Relaxed structures: NiSn with Co on 1 of 10 Ni sites

The cell and atoms relaxed within their starting symmetry. The learned potential PET-MAD chose the sites of any additives.

The crystal (CoNi9Sn10), relaxed in r2SCAN:
{"group": "P-1", "cell": {"a": 6.408, "b": 6.823, "c": 8.485, "alpha": 66.33, "beta": 87.59, "gamma": 89.98}, "sites": [["Co", "1f", 0.5, 0, 0.5], ["Ni", "1g", 0, 0.5, 0.5], ["Ni", "2i", 0.1009, 0.7995, 0.9004], ["Ni", "2i", 0.1985, 0.101, 0.2995], ["Ni", "2i", 0.2997, 0.3994, 0.7004], ["Ni", "2i", 0.3998, 0.701, 0.1005], ["Sn", "2i", 0.0499, 0.8172, 0.2002], ["Sn", "2i", 0.1534, 0.7849, 0.5991], ["Sn", "2i", 0.2504, 0.4164, 0.0004], ["Sn", "2i", 0.3513, 0.3804, 0.4009], ["Sn", "2i", 0.4509, 0.0161, 0.7976]]}
